Relaxed structures from a DFT study of these cases:
- the reaction OH* + AcOH → OAc* + H2O (AcOH = acetic acid) on hydroxylated monoclinic ZrO2(-111), with 4.5 bridging OH per nm²
- the reaction AcOH → OAc* + H* (by O-H scission; AcOH = acetic acid) on hydroxylated monoclinic ZrO2(-111), with 4.5 bridging OH per nm²
- acetic acid adsorbed on hydroxylated monoclinic ZrO2(-111), with 4.5 bridging OH per nm²

They can include metastable forms and reference structures, such as a clean host or a free molecule. Learned potentials proposed many of the starting structures, and made any amorphous part.

A slab (C2H16O80Zr36), relaxed in r2SCAN+rVV10 with the first 45 atoms held:
134
Lattice="11.9703 0 0 -4.9808 11.1149 0 0 0 30" pbc="T T F"
H 0.136 2.003 6.001
H 6.455 5.707 6.001
H 0.808 9.414 6
H 7.439 2.71 6.131
H 1.79 6.416 6.131
H -3.862 10.115 6.135
O -0.314 2.757 6.399
O 6.005 6.461 6.4
O 0.357 10.167 6.4
O 7.946 3.331 6.665
O 2.297 7.037 6.664
O -3.355 10.739 6.665
O 10.665 0.424 7.316
O 5.014 4.129 7.315
O -0.636 7.834 7.316
O 4.15 0.677 7.63
O 8.146 0.699 7.563
Zr 9.684 2.355 7.648
O -1.501 4.382 7.631
O 2.496 4.404 7.561
Zr 4.033 6.059 7.648
O -3.154 8.109 7.562
O 4.819 8.087 7.63
Zr -1.617 9.764 7.648
Zr 3.741 2.632 8.046
Zr -1.91 6.337 8.046
Zr 4.411 10.042 8.046
Zr 6.226 0.108 8.101
Zr 0.575 3.813 8.1
Zr 6.894 7.518 8.101
O 1.75 2.014 8.175
O 8.07 5.719 8.178
O 2.42 9.424 8.178
Zr 0.501 0.4 8.405
Zr 6.821 4.106 8.405
Zr 1.17 7.811 8.405
O 5.89 2.14 8.743
O 0.24 5.845 8.743
O 6.559 9.55 8.743
O -0.659 2.231 9.026
O 5.661 5.936 9.027
O 0.01 9.641 9.027
O 8.57 3.07 9.241
O 2.919 6.775 9.241
O -2.731 10.48 9.24
O 3.795 3.008 9.983
O -1.857 6.714 9.995
O 4.472 10.435 9.995
O 6.69 0.189 10.316
O 1.03 3.902 10.303
O 7.352 7.604 10.336
O 0.243 0.313 10.541
O 6.567 4.021 10.544
O 0.912 7.726 10.548
Zr 5.568 2.023 10.84
Zr -0.095 5.736 10.846
Zr 6.209 9.457 10.889
O 4.251 0.465 11.027
O -1.412 4.171 11.017
O 4.914 7.878 11.027
Zr -0.27 2.328 11.122
Zr 6.04 6.046 11.17
Zr 0.396 9.75 11.169
Zr 8.614 3.553 11.271
Zr 2.967 7.264 11.259
Zr -2.675 10.955 11.254
O 9.756 1.742 11.447
O 4.084 5.44 11.398
O -1.561 9.126 11.412
Zr 8.458 0.15 11.61
Zr 2.777 3.872 11.572
Zr -2.88 7.561 11.599
O 1.793 1.868 11.861
O 8.093 5.57 11.906
O 2.456 9.294 11.892
O 7.299 1.981 12.101
O 1.646 5.698 12.106
O -3.993 9.404 12.121
O 4.56 2.939 12.42
O -1.112 6.574 12.465
O 5.215 10.319 12.49
O -0.159 2.904 13.12
O 6.08 6.492 13.204
O 0.429 10.191 13.189
O 8.918 3.662 13.449
O 3.325 7.355 13.385
O -2.308 11.076 13.393
O 8.127 0.064 13.732
O 2.447 3.749 13.677
O -3.214 7.443 13.713
Zr 1.556 1.765 14.003
Zr 2.181 9.183 14.026
Zr 7.817 5.478 14.062
O 0.237 0.22 14.224
Zr 7.707 2.038 14.338
Zr 2.142 5.801 14.318
O 0.93 7.589 14.299
Zr -3.574 9.498 14.319
Zr 4.571 3.254 14.367
Zr -1.064 6.968 14.405
O 6.598 3.854 14.478
Zr 5.245 10.74 14.542
O 5.709 1.44 14.639
Zr -1.233 3.589 14.629
O 4.178 5.229 14.779
Zr 4.965 7.27 14.784
O -1.478 8.915 14.81
O 6.493 8.913 14.807
Zr -0.693 10.947 14.771
O 9.791 1.737 14.873
O 0.214 5.206 14.857
O -2.329 5.404 15.139
O 3.98 9.152 15.078
O 3.286 1.782 15.152
O 0.407 2.588 15.727
O 6.692 6.329 15.773
O 1.086 10.044 15.756
O 3.021 6.851 16.033
O -2.704 10.55 16.017
H 0.925 3.257 16.188
H 1.645 10.716 16.172
H 7.196 6.936 16.324
H 1.811 0.185 16.404
H 2.575 7.607 16.433
O 7.734 1.715 16.455
O 5.496 10.945 16.737
H 6.933 1.879 16.959
H 8.818 1.611 17.19
C 10.58 0.694 17.632
O 9.712 1.606 17.863
H 0.493 1.468 18.134
C -0.185 0.702 18.52
H -4.662 10.854 18.492
H 11.517 0.979 19.538

A slab (C2H16O80Zr36), relaxed in r2SCAN+rVV10 with the first 45 atoms held:
134
Lattice="11.9703 0 0 -4.9808 11.1149 0 0 0 30" pbc="T T F"
H 0.136 2.003 6.001
H 6.455 5.707 6.001
H 0.808 9.414 6
H 7.439 2.71 6.131
H 1.79 6.416 6.131
H -3.862 10.115 6.135
O -0.314 2.757 6.399
O 6.005 6.461 6.4
O 0.357 10.167 6.4
O 7.946 3.331 6.665
O 2.297 7.037 6.664
O -3.355 10.739 6.665
O 10.665 0.424 7.316
O 5.014 4.129 7.315
O -0.636 7.834 7.316
O 4.15 0.677 7.63
O 8.146 0.699 7.563
Zr 9.684 2.355 7.648
O -1.501 4.382 7.631
O 2.496 4.404 7.561
Zr 4.033 6.059 7.648
O -3.154 8.109 7.562
O 4.819 8.087 7.63
Zr -1.617 9.764 7.648
Zr 3.741 2.632 8.046
Zr -1.91 6.337 8.046
Zr 4.411 10.042 8.046
Zr 6.226 0.108 8.101
Zr 0.575 3.813 8.1
Zr 6.894 7.518 8.101
O 1.75 2.014 8.175
O 8.07 5.719 8.178
O 2.42 9.424 8.178
Zr 0.501 0.4 8.405
Zr 6.821 4.106 8.405
Zr 1.17 7.811 8.405
O 5.89 2.14 8.743
O 0.24 5.845 8.743
O 6.559 9.55 8.743
O -0.659 2.231 9.026
O 5.661 5.936 9.027
O 0.01 9.641 9.027
O 8.57 3.07 9.241
O 2.919 6.775 9.241
O -2.731 10.48 9.24
O 3.795 3.009 9.983
O -1.863 6.694 9.995
O 4.472 10.421 9.986
O 6.682 0.19 10.309
O 1.024 3.905 10.318
O 7.358 7.595 10.328
O 0.239 0.312 10.546
O 6.571 4.022 10.543
O 0.908 7.721 10.542
Zr 5.557 2.029 10.836
Zr -0.093 5.738 10.847
Zr 6.233 9.44 10.855
O 4.251 0.465 11.037
O 4.922 7.878 11.026
O -1.406 4.165 11.063
Zr -0.276 2.336 11.175
Zr 6.041 6.04 11.175
Zr 0.385 9.74 11.167
Zr 8.62 3.547 11.282
Zr 2.97 7.264 11.256
Zr -2.683 10.957 11.255
O 9.739 1.728 11.433
O 4.087 5.443 11.399
O -1.57 9.127 11.395
Zr 8.425 0.151 11.564
Zr 2.775 3.876 11.575
Zr -2.878 7.561 11.603
O 1.797 1.873 11.856
O 8.098 5.551 11.925
O 2.451 9.282 11.875
O 7.291 1.991 12.102
O 1.653 5.706 12.113
O -4.001 9.401 12.117
O 4.578 2.959 12.415
O -1.097 6.611 12.446
O 5.213 10.316 12.445
O -0.21 2.788 13.202
O 6.084 6.495 13.203
O 0.422 10.159 13.186
O 3.34 7.367 13.396
O -2.319 11.057 13.39
O 8.919 3.615 13.507
O 8.095 0.038 13.66
O 2.453 3.745 13.665
O -3.227 7.449 13.697
Zr 1.545 1.759 14.003
Zr 2.176 9.179 14.024
Zr 7.823 5.472 14.073
O 0.247 0.177 14.273
Zr 7.722 2.003 14.311
Zr 2.144 5.789 14.326
O 0.946 7.574 14.319
Zr -3.565 9.481 14.34
Zr 4.581 3.241 14.364
Zr -1.058 6.964 14.391
Zr 5.242 10.711 14.391
O 5.72 1.422 14.611
O 6.619 3.831 14.584
Zr -1.249 3.583 14.823
O 0.214 5.185 14.838
O 4.181 5.212 14.802
Zr 4.968 7.282 14.787
O -1.478 8.908 14.8
O 6.464 8.906 14.791
Zr -0.697 10.939 14.769
O 9.747 1.58 14.916
O 3.309 1.777 15.14
O -2.324 5.449 15.072
O 3.976 9.208 15.114
O 0.512 2.53 15.721
O 6.672 6.331 15.779
O 1.08 10.035 15.75
O 3.051 6.862 16.037
O -2.664 10.553 16.019
H 1.642 10.686 16.194
H 0.999 3.106 16.318
H 6.433 5.581 16.333
H 1.863 0.199 16.4
H 2.606 7.619 16.436
O 7.605 1.604 16.497
H 6.784 1.844 16.935
O 10.184 3.534 16.888
H 8.431 1.723 17.181
C 10.282 2.719 17.865
O 9.449 1.817 18.099
H 0.234 2.117 18.484
H -0.069 3.85 18.715
C -0.51 2.858 18.786
H -0.8 2.635 19.811

A slab (C2H16O80Zr36), relaxed in r2SCAN+rVV10 with the first 45 atoms held:
134
Lattice="11.9703 0 0 -4.9808 11.1149 0 0 0 30" pbc="T T F"
H 0.136 2.003 6.001
H 6.455 5.707 6.001
H 0.808 9.414 6
H 7.439 2.71 6.131
H 1.79 6.416 6.131
H -3.862 10.115 6.135
O -0.314 2.757 6.399
O 6.005 6.461 6.4
O 0.357 10.167 6.4
O 7.946 3.331 6.665
O 2.297 7.037 6.664
O -3.355 10.739 6.665
O 10.665 0.424 7.316
O 5.014 4.129 7.315
O -0.636 7.834 7.316
O 4.15 0.677 7.63
O 8.146 0.699 7.563
Zr 9.684 2.355 7.648
O -1.501 4.382 7.631
O 2.496 4.404 7.561
Zr 4.033 6.059 7.648
O -3.154 8.109 7.562
O 4.819 8.087 7.63
Zr -1.617 9.764 7.648
Zr 3.741 2.632 8.046
Zr -1.91 6.337 8.046
Zr 4.411 10.042 8.046
Zr 6.226 0.108 8.101
Zr 0.575 3.813 8.1
Zr 6.894 7.518 8.101
O 1.75 2.014 8.175
O 8.07 5.719 8.178
O 2.42 9.424 8.178
Zr 0.501 0.4 8.405
Zr 6.821 4.106 8.405
Zr 1.17 7.811 8.405
O 5.89 2.14 8.743
O 0.24 5.845 8.743
O 6.559 9.55 8.743
O -0.659 2.231 9.026
O 5.661 5.936 9.027
O 0.01 9.641 9.027
O 8.57 3.07 9.241
O 2.919 6.775 9.241
O -2.731 10.48 9.24
O 3.801 3.013 9.987
O -1.854 6.715 9.984
O 4.456 10.398 9.995
O 6.685 0.181 10.329
O 1.034 3.898 10.311
O 7.344 7.611 10.314
O 0.238 0.31 10.543
O 6.56 4.017 10.544
O 0.92 7.727 10.543
Zr -0.091 5.737 10.845
Zr 6.225 9.44 10.846
Zr 5.559 2.031 10.854
O 4.252 0.466 11.031
O -1.398 4.173 11.035
O 4.914 7.869 11.064
Zr -0.283 2.331 11.164
Zr 6.051 6.037 11.163
Zr 0.388 9.742 11.176
Zr 8.62 3.552 11.253
Zr 2.968 7.245 11.286
Zr -2.682 10.972 11.257
O 9.727 1.716 11.394
O 4.097 5.431 11.436
O -1.567 9.152 11.395
Zr 8.42 0.151 11.598
Zr 2.774 3.86 11.572
Zr -2.872 7.58 11.577
O 1.783 1.876 11.876
O 8.122 5.58 11.853
O 2.443 9.25 11.931
O 7.297 1.992 12.111
O 1.649 5.697 12.109
O -4.001 9.411 12.113
O 4.541 2.896 12.45
O -1.074 6.678 12.418
O 5.214 10.311 12.446
O -0.255 2.734 13.175
O 6.13 6.505 13.183
O 0.421 10.182 13.215
O 8.987 3.657 13.383
O -2.325 11.074 13.398
O 3.28 7.321 13.52
O 8.066 0.042 13.694
O 2.453 3.744 13.668
O -3.199 7.452 13.669
Zr 1.495 1.775 14.026
Zr 7.874 5.47 14.01
Zr 2.157 9.167 14.075
O 6.563 3.886 14.217
O 0.267 0.17 14.337
Zr 7.734 2.085 14.319
Zr -3.515 9.495 14.321
Zr 4.58 3.307 14.393
Zr 2.059 5.69 14.368
Zr -1.064 6.949 14.375
Zr 5.249 10.681 14.384
O 0.057 5.118 14.527
O 0.974 7.524 14.574
O 9.81 1.505 14.801
Zr -1.368 3.537 14.762
Zr 5.079 7.291 14.761
O -1.472 8.934 14.777
O 6.504 8.897 14.807
Zr -0.699 10.969 14.8
O 5.812 1.519 14.861
O 4.118 5.298 14.92
O 3.313 1.787 15.114
O -2.339 5.486 15.147
O 3.966 9.182 15.122
O 0.398 2.664 15.725
O 6.782 6.229 15.695
O 1.04 10.046 15.784
O 8.611 3.149 16.008
O -2.617 10.558 16.038
H 0.911 3.421 16.074
H 1.541 10.708 16.273
H 1.903 0.194 16.431
H 8.159 3.898 16.413
O 1.897 4.96 16.46
H 7.174 6.663 16.456
O 4.506 7.333 16.903
H 3.992 8.13 17.073
H 4.034 6.516 17.354
C 2.566 4.687 17.528
H 2.565 2.565 17.587
O 3.456 5.398 18.018
C 2.226 3.391 18.219
H 1.147 3.282 18.331
H 2.719 3.337 19.185

A slab (C2H16O80Zr36), relaxed in r2SCAN+rVV10 with the first 45 atoms held:
134
Lattice="11.9703 0 0 -4.9808 11.1149 0 0 0 30" pbc="T T F"
H 0.136 2.003 6.001
H 6.455 5.707 6.001
H 0.808 9.414 6
H 7.439 2.71 6.131
H 1.79 6.416 6.131
H -3.862 10.115 6.135
O -0.314 2.757 6.399
O 6.005 6.461 6.4
O 0.357 10.167 6.4
O 7.946 3.331 6.665
O 2.297 7.037 6.664
O -3.355 10.739 6.665
O 10.665 0.424 7.316
O 5.014 4.129 7.315
O -0.636 7.834 7.316
O 4.15 0.677 7.63
O 8.146 0.699 7.563
Zr 9.684 2.355 7.648
O -1.501 4.382 7.631
O 2.496 4.404 7.561
Zr 4.033 6.059 7.648
O -3.154 8.109 7.562
O 4.819 8.087 7.63
Zr -1.617 9.764 7.648
Zr 3.741 2.632 8.046
Zr -1.91 6.337 8.046
Zr 4.411 10.042 8.046
Zr 6.226 0.108 8.101
Zr 0.575 3.813 8.1
Zr 6.894 7.518 8.101
O 1.75 2.014 8.175
O 8.07 5.719 8.178
O 2.42 9.424 8.178
Zr 0.501 0.4 8.405
Zr 6.821 4.106 8.405
Zr 1.17 7.811 8.405
O 5.89 2.14 8.743
O 0.24 5.845 8.743
O 6.559 9.55 8.743
O -0.659 2.231 9.026
O 5.661 5.936 9.027
O 0.01 9.641 9.027
O 8.57 3.07 9.241
O 2.919 6.775 9.241
O -2.731 10.48 9.24
O 3.801 3.025 9.995
O -1.855 6.713 9.982
O 4.464 10.419 9.995
O 6.683 0.194 10.336
O 1.04 3.893 10.315
O 7.35 7.607 10.303
O 0.243 0.316 10.547
O 6.563 4.018 10.541
O 0.916 7.726 10.544
Zr -0.082 5.728 10.84
Zr 6.225 9.44 10.847
Zr 5.54 2.047 10.888
O 4.245 0.468 11.026
O -1.399 4.169 11.027
O 4.908 7.876 11.017
Zr 6.05 6.033 11.123
Zr -0.273 2.34 11.168
Zr 0.39 9.751 11.17
Zr 8.626 3.545 11.253
Zr 2.963 7.258 11.272
Zr -2.683 10.969 11.258
O 9.74 1.716 11.412
O 4.106 5.447 11.447
O -1.566 9.145 11.398
Zr 8.421 0.151 11.599
Zr 2.806 3.856 11.609
Zr -2.873 7.577 11.572
O 1.787 1.885 11.892
O 8.113 5.573 11.86
O 2.443 9.274 11.907
O 7.308 1.994 12.121
O 1.648 5.686 12.099
O -4.005 9.403 12.106
O -1.091 6.643 12.419
O 4.545 2.908 12.489
O 5.209 10.279 12.466
O 6.162 6.61 13.121
O -0.241 2.78 13.189
O 0.431 10.197 13.204
O 8.993 3.666 13.392
O -2.325 11.061 13.384
O 3.268 7.367 13.45
O 8.087 0.033 13.713
O 2.476 3.769 13.732
O -3.203 7.454 13.676
Zr 1.512 1.774 14.026
Zr 7.876 5.471 14.003
Zr 2.167 9.183 14.061
O 6.558 3.925 14.221
O 0.261 0.179 14.302
Zr 7.726 2.089 14.319
Zr 2.057 5.743 14.341
Zr -3.508 9.506 14.317
Zr -1.079 6.959 14.366
Zr 5.256 10.673 14.405
Zr 4.575 3.33 14.537
O 0.948 7.559 14.475
O 0.059 5.144 14.64
Zr 5.088 7.294 14.63
O 5.824 1.503 14.805
O 9.822 1.505 14.813
Zr -1.363 3.537 14.772
O -1.472 8.933 14.779
Zr -0.686 10.975 14.784
O 4.144 5.439 14.869
O 6.534 8.91 14.857
O 3.311 1.743 15.078
O 3.991 9.11 15.138
O -2.364 5.487 15.152
O 6.725 6.289 15.728
O 0.417 2.635 15.756
O 1.042 10.033 15.773
O 8.598 3.145 16.017
O -2.626 10.557 16.032
H 0.974 3.309 16.172
H 7.247 6.951 16.195
H 1.547 10.635 16.328
H 1.911 0.199 16.431
H 8.138 3.901 16.398
O 2.091 5.43 16.454
O 4.83 3.536 16.738
H 1.292 5.598 16.96
H 3.198 5.329 17.192
C 4.944 4.403 17.626
O 4.085 5.327 17.853
H 6.737 5.284 18.3
H 6.735 3.505 18.374
C 6.139 4.4 18.529
H 5.824 4.479 19.569

A slab (C2H16O80Zr36), relaxed in r2SCAN+rVV10 with the first 45 atoms held:
134
Lattice="11.9703 0 0 -4.9808 11.1149 0 0 0 30" pbc="T T F"
H 0.136 2.003 6.001
H 6.455 5.707 6.001
H 0.808 9.414 6
H 7.439 2.71 6.131
H 1.79 6.416 6.131
H -3.862 10.115 6.135
O -0.314 2.757 6.399
O 6.005 6.461 6.4
O 0.357 10.167 6.4
O 7.946 3.331 6.665
O 2.297 7.037 6.664
O -3.355 10.739 6.665
O 10.665 0.424 7.316
O 5.014 4.129 7.315
O -0.636 7.834 7.316
O 4.15 0.677 7.63
O 8.146 0.699 7.563
Zr 9.684 2.355 7.648
O -1.501 4.382 7.631
O 2.496 4.404 7.561
Zr 4.033 6.059 7.648
O -3.154 8.109 7.562
O 4.819 8.087 7.63
Zr -1.617 9.764 7.648
Zr 3.741 2.632 8.046
Zr -1.91 6.337 8.046
Zr 4.411 10.042 8.046
Zr 6.226 0.108 8.101
Zr 0.575 3.813 8.1
Zr 6.894 7.518 8.101
O 1.75 2.014 8.175
O 8.07 5.719 8.178
O 2.42 9.424 8.178
Zr 0.501 0.4 8.405
Zr 6.821 4.106 8.405
Zr 1.17 7.811 8.405
O 5.89 2.14 8.743
O 0.24 5.845 8.743
O 6.559 9.55 8.743
O -0.659 2.231 9.026
O 5.661 5.936 9.027
O 0.01 9.641 9.027
O 8.57 3.07 9.241
O 2.919 6.775 9.241
O -2.731 10.48 9.24
O 3.806 3.007 9.995
O -1.84 6.762 9.961
O 4.463 10.423 9.994
O 6.687 0.189 10.333
O 1.035 3.896 10.308
O 7.341 7.619 10.308
O 0.247 0.328 10.539
O 6.552 4.01 10.545
O 0.916 7.731 10.544
Zr -0.098 5.736 10.824
Zr 6.227 9.458 10.841
Zr 5.56 2.025 10.862
O 4.249 0.459 11.008
O -1.413 4.158 10.958
O 4.922 7.88 11.029
Zr -0.29 2.346 11.159
Zr 8.62 3.545 11.24
Zr 6.03 6.043 11.164
Zr 0.405 9.735 11.216
Zr 2.972 7.292 11.285
Zr -2.672 10.983 11.254
O 9.741 1.721 11.427
O 4.098 5.439 11.44
Zr -2.888 7.584 11.539
O -1.547 9.139 11.465
Zr 8.408 0.139 11.613
Zr 2.79 3.865 11.577
O 8.092 5.587 11.826
O 1.775 1.892 11.89
O 2.471 9.288 11.922
O 7.303 1.989 12.126
O 1.654 5.689 12.055
O -3.996 9.435 12.097
O -1.236 6.476 12.381
O 4.546 2.879 12.483
O 5.226 10.311 12.451
O -0.212 2.893 13.186
O 6.103 6.497 13.22
O 0.479 10.346 13.212
O 8.992 3.662 13.369
O 3.414 7.347 13.449
O -2.295 11.112 13.393
O 8.098 0.05 13.727
O 2.49 3.837 13.678
O -3.197 7.495 13.65
O 0.801 7.637 13.669
Zr 7.903 5.477 13.95
Zr 1.523 1.837 14.017
Zr 2.165 9.137 14.147
O 6.575 3.916 14.232
Zr 1.955 5.894 14.2
O 0.288 0.232 14.279
Zr 7.755 2.093 14.32
Zr -1.087 7.024 14.279
Zr -3.482 9.546 14.297
Zr 4.612 3.269 14.444
Zr 5.269 10.735 14.376
O 5.81 1.542 14.831
O 9.841 1.567 14.776
Zr -1.366 3.58 14.772
O 0.146 5.297 14.823
Zr 5.145 7.43 14.8
O -1.455 8.956 14.783
O 6.563 8.951 14.836
Zr -0.659 11.006 14.776
O 3.309 1.814 15.129
O -2.316 5.486 15.072
O 4.064 9.211 15.117
O 3.877 5.27 15.158
O 0.394 2.661 15.748
O 6.936 6.269 15.692
O 2.035 7.457 15.748
O 0.997 10.017 15.772
O 8.654 3.179 16.005
O -2.623 10.574 16.026
H 0.903 3.278 16.285
H 1.9 0.207 16.426
H 8.216 3.929 16.42
H 7.4 6.753 16.38
H 2.779 7.457 16.374
H 0.891 9.304 16.411
H 6.052 4.975 16.452
C 4.194 5.426 16.566
O 4.543 6.72 16.727
O 5.254 4.478 16.75
H 2.14 5.514 17.235
H 2.894 3.886 17.302
C 3.053 4.957 17.45
H 3.328 5.123 18.491

A slab (C2H16O80Zr36), relaxed in r2SCAN+rVV10 with the first 45 atoms held:
134
Lattice="11.9703 0 0 -4.9808 11.1149 0 0 0 30" pbc="T T F"
H 0.136 2.003 6.001
H 6.455 5.707 6.001
H 0.808 9.414 6
H 7.439 2.71 6.131
H 1.79 6.416 6.131
H -3.862 10.115 6.135
O -0.314 2.757 6.399
O 6.005 6.461 6.4
O 0.357 10.167 6.4
O 7.946 3.331 6.665
O 2.297 7.037 6.664
O -3.355 10.739 6.665
O 10.665 0.424 7.316
O 5.014 4.129 7.315
O -0.636 7.834 7.316
O 4.15 0.677 7.63
O 8.146 0.699 7.563
Zr 9.684 2.355 7.648
O -1.501 4.382 7.631
O 2.496 4.404 7.561
Zr 4.033 6.059 7.648
O -3.154 8.109 7.562
O 4.819 8.087 7.63
Zr -1.617 9.764 7.648
Zr 3.741 2.632 8.046
Zr -1.91 6.337 8.046
Zr 4.411 10.042 8.046
Zr 6.226 0.108 8.101
Zr 0.575 3.813 8.1
Zr 6.894 7.518 8.101
O 1.75 2.014 8.175
O 8.07 5.719 8.178
O 2.42 9.424 8.178
Zr 0.501 0.4 8.405
Zr 6.821 4.106 8.405
Zr 1.17 7.811 8.405
O 5.89 2.14 8.743
O 0.24 5.845 8.743
O 6.559 9.55 8.743
O -0.659 2.231 9.026
O 5.661 5.936 9.027
O 0.01 9.641 9.027
O 8.57 3.07 9.241
O 2.919 6.775 9.241
O -2.731 10.48 9.24
O 3.801 3.013 9.987
O -1.854 6.715 9.983
O 4.456 10.398 9.995
O 6.685 0.182 10.329
O 1.034 3.898 10.311
O 7.344 7.611 10.313
O 0.238 0.31 10.542
O 6.56 4.017 10.544
O 0.92 7.727 10.543
Zr -0.09 5.737 10.845
Zr 6.225 9.44 10.846
Zr 5.559 2.031 10.854
O 4.253 0.466 11.031
O -1.399 4.173 11.034
O 4.914 7.869 11.064
Zr -0.283 2.331 11.164
Zr 6.051 6.037 11.163
Zr 0.388 9.742 11.176
Zr 8.62 3.551 11.253
Zr 2.968 7.245 11.286
Zr -2.682 10.972 11.257
O 9.727 1.716 11.394
O 4.097 5.431 11.436
O -1.567 9.152 11.395
Zr 8.42 0.151 11.599
Zr 2.774 3.86 11.572
Zr -2.872 7.58 11.577
O 1.783 1.876 11.876
O 8.122 5.58 11.853
O 2.443 9.25 11.931
O 7.297 1.991 12.111
O 1.649 5.697 12.109
O -4.001 9.411 12.113
O 4.541 2.895 12.45
O -1.074 6.678 12.418
O 5.214 10.31 12.446
O -0.255 2.735 13.174
O 6.131 6.507 13.182
O 0.421 10.184 13.215
O 8.987 3.657 13.383
O -2.325 11.074 13.398
O 3.28 7.321 13.519
O 8.066 0.043 13.694
O 2.454 3.745 13.668
O -3.199 7.452 13.67
Zr 1.496 1.775 14.025
Zr 7.874 5.471 14.01
Zr 2.158 9.167 14.075
O 6.563 3.886 14.216
O 0.267 0.171 14.334
Zr 7.734 2.085 14.319
Zr -3.516 9.496 14.322
Zr 4.58 3.307 14.393
Zr 2.059 5.691 14.367
Zr -1.065 6.949 14.375
Zr 5.25 10.68 14.384
O 0.058 5.119 14.528
O 0.974 7.525 14.572
O 9.811 1.505 14.801
Zr -1.367 3.537 14.762
Zr 5.079 7.289 14.76
O -1.472 8.934 14.78
O 6.505 8.898 14.807
Zr -0.699 10.969 14.799
O 5.811 1.52 14.861
O 4.119 5.299 14.921
O 3.313 1.787 15.114
O -2.339 5.485 15.147
O 3.966 9.181 15.122
O 0.398 2.663 15.725
O 6.785 6.23 15.694
O 1.041 10.047 15.784
O 8.608 3.149 16.009
O -2.62 10.559 16.038
H 0.912 3.419 16.075
H 1.542 10.707 16.274
H 1.9 0.194 16.43
H 8.156 3.898 16.413
O 1.9 4.961 16.459
H 7.181 6.669 16.45
O 4.509 7.336 16.903
H 3.999 8.135 17.07
H 4.033 6.525 17.357
C 2.566 4.691 17.529
H 2.583 2.569 17.578
O 3.446 5.411 18.025
C 2.239 3.39 18.215
H 1.161 3.271 18.331
H 2.736 3.336 19.179

A slab (C2H16O80Zr36), relaxed in r2SCAN+rVV10 with the first 45 atoms held:
134
Lattice="11.9703 0 0 -4.9808 11.1149 0 0 0 30" pbc="T T F"
H 0.136 2.003 6.001
H 6.455 5.707 6.001
H 0.808 9.414 6
H 7.439 2.71 6.131
H 1.79 6.416 6.131
H -3.862 10.115 6.135
O -0.314 2.757 6.399
O 6.005 6.461 6.4
O 0.357 10.167 6.4
O 7.946 3.331 6.665
O 2.297 7.037 6.664
O -3.355 10.739 6.665
O 10.665 0.424 7.316
O 5.014 4.129 7.315
O -0.636 7.834 7.316
O 4.15 0.677 7.63
O 8.146 0.699 7.563
Zr 9.684 2.355 7.648
O -1.501 4.382 7.631
O 2.496 4.404 7.561
Zr 4.033 6.059 7.648
O -3.154 8.109 7.562
O 4.819 8.087 7.63
Zr -1.617 9.764 7.648
Zr 3.741 2.632 8.046
Zr -1.91 6.337 8.046
Zr 4.411 10.042 8.046
Zr 6.226 0.108 8.101
Zr 0.575 3.813 8.1
Zr 6.894 7.518 8.101
O 1.75 2.014 8.175
O 8.07 5.719 8.178
O 2.42 9.424 8.178
Zr 0.501 0.4 8.405
Zr 6.821 4.106 8.405
Zr 1.17 7.811 8.405
O 5.89 2.14 8.743
O 0.24 5.845 8.743
O 6.559 9.55 8.743
O -0.659 2.231 9.026
O 5.661 5.936 9.027
O 0.01 9.641 9.027
O 8.57 3.07 9.241
O 2.919 6.775 9.241
O -2.731 10.48 9.241
O 3.798 3.011 10
O -1.85 6.712 9.985
O 4.47 10.436 9.979
O 6.674 0.207 10.33
O 1.051 3.901 10.328
O 7.351 7.594 10.302
O 0.243 0.317 10.549
O 6.563 4.025 10.539
O 0.91 7.726 10.551
Zr -0.075 5.734 10.845
Zr 6.232 9.433 10.834
Zr 5.544 2.051 10.873
O 4.242 0.462 11.04
O -1.399 4.171 10.98
O 4.91 7.876 10.997
Zr -0.273 2.346 11.163
Zr 8.63 3.573 11.237
Zr 6.031 6.045 11.166
Zr 0.377 9.762 11.198
Zr 2.964 7.272 11.259
Zr -2.683 10.949 11.27
O 9.751 1.734 11.432
O 4.088 5.443 11.418
O -1.561 9.119 11.415
Zr 8.425 0.16 11.558
Zr 2.805 3.86 11.621
Zr -2.88 7.555 11.569
O 1.795 1.865 11.888
O 8.088 5.578 11.882
O 2.43 9.307 11.881
O 7.325 2.017 12.108
O 1.661 5.701 12.12
O -4.019 9.376 12.089
O -1.119 6.565 12.441
O 5.194 10.269 12.422
O 4.577 2.911 12.485
O -0.204 2.883 13.176
O 6.099 6.554 13.191
O 0.41 10.223 13.257
O 9.042 3.698 13.377
O 3.339 7.405 13.387
O -2.343 10.971 13.392
O 8.124 0.069 13.67
O 2.444 3.767 13.729
O -3.202 7.459 13.674
Zr 1.527 1.749 13.99
Zr 7.829 5.497 14.025
Zr 2.179 9.207 14.027
O 0.237 0.175 14.201
Zr 7.922 2.123 14.241
O 0.921 7.58 14.215
O 6.617 3.865 14.283
Zr 2.109 5.812 14.311
Zr -3.58 9.475 14.305
Zr -1.063 6.967 14.377
Zr 5.254 10.67 14.351
Zr 4.588 3.329 14.498
O 9.893 1.545 14.744
O 4.184 5.284 14.732
Zr -1.291 3.585 14.783
Zr 4.956 7.283 14.776
O 6.469 8.908 14.839
O 5.973 1.43 14.854
O 3.347 1.686 14.913
O 0.188 5.208 14.893
O -1.523 8.892 14.905
Zr -0.76 10.856 14.918
O -2.332 5.481 15.119
O 3.972 9.197 15.131
H 5.91 1.384 15.825
O 0.429 2.561 15.757
O 6.7 6.292 15.752
O 1.06 9.887 15.754
O 8.711 3.129 16.016
O 2.988 6.859 16.02
O -2.798 10.55 16.022
H 0.955 3.208 16.24
H 7.208 6.877 16.323
H 1.708 0.182 16.404
H 8.235 3.872 16.403
H 2.532 7.604 16.427
H 1.409 10.247 16.572
O 4.685 3.005 16.745
O 4.676 0.774 17.027
C 4.454 1.962 17.424
H 2.8 1.891 18.731
C 3.866 2.13 18.796
H 3.978 3.151 19.15
H 4.31 1.418 19.49
